Relaxed surfaces of TlBa2LiTe3 (Cmce)

Miller indices refer to the conventional cell with roughly a = 20.9 Å, b = 7.1 Å, c = 14.1 Å. A slab's termination, or an adsorbate's site, needn't be the most stable one. Unless it was free, the lattice is the bulk crystal's, which may come from another functional.

A (001) slab (8 Ba, 4 Li, 12 Te and 4 Tl atoms), relaxed in r2SCAN+rVV10:
28
Lattice="7.052 0 0 3.526 10.4234 0 0 0 26.8856" pbc="T T F"
Tl 4.896 0 8.131
Ba 2.051 3.511 8.177
Ba 5.577 6.912 8.177
Te 1.638 0 8.302
Te 5.545 3.458 8.325
Te 9.071 6.965 8.325
Li 7.055 1.499 9.903
Li 3.529 8.924 9.903
Te 5.425 0 11.513
Te 1.521 3.44 11.605
Te 5.047 6.983 11.605
Ba 5.01 3.465 11.78
Ba 8.536 6.958 11.78
Tl 2.09 0 11.922
Tl 5.616 0 14.964
Ba 1.484 3.465 15.106
Ba 5.01 6.958 15.106
Te 5.047 3.44 15.281
Te 8.573 6.983 15.281
Te 1.899 0 15.373
Li 3.529 1.499 16.983
Li 7.055 8.924 16.983
Te 5.164 0 18.583
Te 2.019 3.458 18.56
Te 5.545 6.965 18.56
Ba 5.577 3.511 18.709
Ba 9.103 6.912 18.709
Tl 1.37 0 18.754

A (001) slab (8 Ba, 4 Li, 12 Te and 4 Tl atoms), relaxed in r2SCAN+rVV10:
28
Lattice="7.052 0 0 3.526 10.4234 0 0 0 29.7912" pbc="T T F"
Li 0.489 1.404 8.58
Te 5.343 0.164 9.444
Te 1.392 3.722 9.512
Te 5.088 7.004 9.729
Ba 4.873 3.568 9.772
Ba 8.598 7.181 9.775
Tl 5.565 10.16 10.096
Tl 5.538 0.043 12.749
Ba 1.406 3.479 12.99
Ba 4.981 6.939 13.116
Te 4.958 3.429 13.2
Te 5.43 10.402 13.244
Te 8.548 6.99 13.264
Li 3.478 1.494 14.907
Li 7.1 8.929 14.884
Te 5.148 0.021 16.547
Te 2.03 3.434 16.527
Te 5.62 6.994 16.591
Ba 5.597 3.485 16.675
Ba 9.172 6.944 16.801
Tl 5.04 10.381 17.043
Tl 5.013 0.263 19.695
Ba 1.98 3.242 20.016
Ba 5.705 6.855 20.019
Te 5.49 3.419 20.062
Te 9.186 6.701 20.28
Te 5.235 10.259 20.347
Li 10.089 9.02 21.211

A (100) slab (8 Ba, 4 Li, 12 Te and 4 Tl atoms), relaxed in r2SCAN+rVV10 with the first 10 atoms held:
28
Lattice="7.052 0 0 0 13.9912 0 0 0 24.2572" pbc="T T F"
Li 0 0 10.876
Li 3.526 6.996 10.876
Te 1.476 1.661 12.842
Ba 4.966 1.843 12.846
Ba 1.44 5.153 12.846
Te 5.002 5.335 12.842
Te 2.05 8.656 12.842
Ba 5.612 8.838 12.846
Ba 2.086 12.149 12.846
Te 5.576 12.33 12.842
Li 0 0 8.105
Li 3.526 6.996 8.105
Te 5.483 1.692 9.439
Te 1.957 5.304 9.439
Te 5.095 8.687 9.439
Te 1.569 12.299 9.439
Tl 2.197 2.037 9.468
Tl 5.723 4.959 9.468
Tl 1.329 9.032 9.468
Tl 4.855 11.955 9.468
Ba 1.665 1.725 16.286
Ba 5.191 5.27 16.286
Ba 1.861 8.721 16.286
Ba 5.387 12.266 16.286
Te 5.198 1.77 16.359
Te 1.672 5.225 16.359
Te 5.38 8.766 16.359
Te 1.854 12.221 16.359

A (110) slab (16 Ba, 8 Li, 24 Te and 8 Tl atoms), relaxed in r2SCAN+rVV10 with the first 20 atoms held:
56
Lattice="11.0037 0 0 0 13.9912 0 0 0 28.9123" pbc="T T F"
Li 8.464 0 12.309
Te 2.615 1.661 12.495
Ba 2.607 5.153 12.53
Ba 6.137 8.838 13.042
Te 6.129 12.33 13.078
Li 0.279 0 13.263
Te 5.945 5.335 13.621
Ba 5.93 1.843 13.654
Tl 9.406 4.951 14.169
Te 9.351 1.614 14.332
Te 9.267 8.61 14.58
Tl 9.212 11.946 14.744
Ba 1.684 8.838 15.258
Te 1.669 12.33 15.291
Li 7.335 6.996 15.649
Te 1.485 5.335 15.835
Ba 1.477 1.843 15.87
Te 4.999 8.656 16.418
Ba 5.007 12.149 16.382
Li 10.153 6.996 16.603
Te 0.631 8.607 7.952
Tl 0.661 11.749 8.062
Te 3.867 12.2 8.727
Ba 3.851 8.636 8.797
Li 1.214 6.096 8.978
Li 9.533 7.547 9.111
Te 3.749 5.084 9.176
Ba 3.834 1.665 9.312
Te 7.148 8.594 9.769
Ba 7.192 12.077 9.767
Te 7.057 1.608 10.3
Ba 6.975 5.113 10.361
Te 10.373 5.435 10.898
Tl 10.368 2.193 11.018
Te 10.41 12.388 11.178
Tl 10.622 9.004 11.365
Ba 2.804 12.113 11.978
Te 2.853 8.662 12.079
Te 4.761 1.667 16.833
Ba 4.81 5.118 16.934
Tl 7.996 2.008 17.547
Te 8.208 5.392 17.734
Tl 8.25 9.189 17.894
Te 8.244 12.431 18.014
Te 0.557 8.604 18.613
Ba 0.639 12.108 18.551
Te 0.466 1.599 19.143
Ba 0.422 5.081 19.145
Ba 3.78 8.66 19.6
Te 3.865 12.08 19.736
Li 9.085 0.552 19.801
Li 6.4 13.092 19.935
Ba 3.763 1.641 20.115
Te 3.747 5.204 20.186
Tl 6.953 4.753 20.85
Te 6.983 1.611 20.96

A (010) slab (24 Ba, 12 Li, 36 Te and 12 Tl atoms), relaxed in r2SCAN+rVV10:
84
Lattice="13.9912 0 0 0 20.8468 0 0 0 26.3781" pbc="T T F"
Li 13.37 11.679 8.527
Li 7.617 19.591 8.527
Te 12.318 13.99 9.343
Te 8.669 17.281 9.343
Te 1.588 10.522 9.413
Ba 8.791 13.841 9.419
Ba 12.196 17.429 9.419
Te 5.408 20.749 9.413
Ba 12.22 3.52 9.502
Ba 8.767 6.903 9.502
Tl 4.812 10.434 9.469
Tl 2.184 20.836 9.469
Te 8.771 3.474 9.58
Te 12.215 6.949 9.58
Te 12.41 0.044 9.793
Te 8.576 10.379 9.793
Ba 5.258 3.37 9.902
Te 1.72 3.514 9.895
Te 5.275 6.909 9.895
Ba 1.738 7.054 9.902
Ba 1.86 13.924 10.042
Te 5.324 13.859 10.017
Ba 5.136 17.346 10.042
Te 1.672 17.411 10.017
Tl 9.183 0.307 10.223
Tl 11.803 10.116 10.223
Li 0.095 1.518 11.377
Li 6.9 8.906 11.377
Li 6.986 11.871 11.456
Li 0.01 19.399 11.456
Tl 5.116 -0.001 12.765
Tl 1.88 10.425 12.765
Te 8.651 13.877 12.9
Ba 12.142 13.864 12.851
Ba 8.845 17.407 12.851
Te 12.335 17.393 12.9
Te 1.788 0.046 12.964
Te 12.39 3.372 12.998
Ba 8.894 3.553 13.015
Ba 12.093 6.87 13.015
Te 8.597 7.051 12.998
Te 5.208 10.377 12.964
Te 8.783 0.046 13.414
Te 5.394 3.372 13.38
Ba 1.898 3.553 13.363
Ba 5.097 6.87 13.363
Te 1.602 7.051 13.38
Te 12.204 10.377 13.414
Te 1.656 13.877 13.478
Ba 5.146 13.864 13.527
Ba 1.849 17.407 13.527
Te 5.34 17.393 13.478
Tl 12.111 -0.001 13.613
Tl 8.876 10.425 13.613
Li 13.981 11.871 14.922
Li 7.005 19.399 14.922
Li 7.091 1.518 15.001
Li 13.896 8.906 15.001
Tl 2.188 0.307 16.155
Tl 4.808 10.116 16.155
Ba 8.855 13.924 16.336
Ba 12.131 17.346 16.336
Te 12.319 13.859 16.361
Te 8.667 17.411 16.361
Ba 12.254 3.37 16.476
Te 8.716 3.514 16.483
Te 12.271 6.909 16.483
Ba 8.733 7.054 16.476
Te 5.415 0.044 16.585
Te 1.581 10.379 16.585
Te 1.776 3.474 16.798
Te 5.22 6.949 16.798
Ba 5.224 3.52 16.876
Ba 1.771 6.903 16.876
Tl 11.807 10.434 16.909
Tl 9.179 20.836 16.909
Te 8.583 10.522 16.965
Ba 1.796 13.841 16.959
Te 5.322 13.99 17.035
Te 1.674 17.281 17.035
Ba 5.2 17.429 16.959
Te 12.403 20.749 16.965
Li 6.374 11.679 17.851
Li 0.621 19.591 17.851
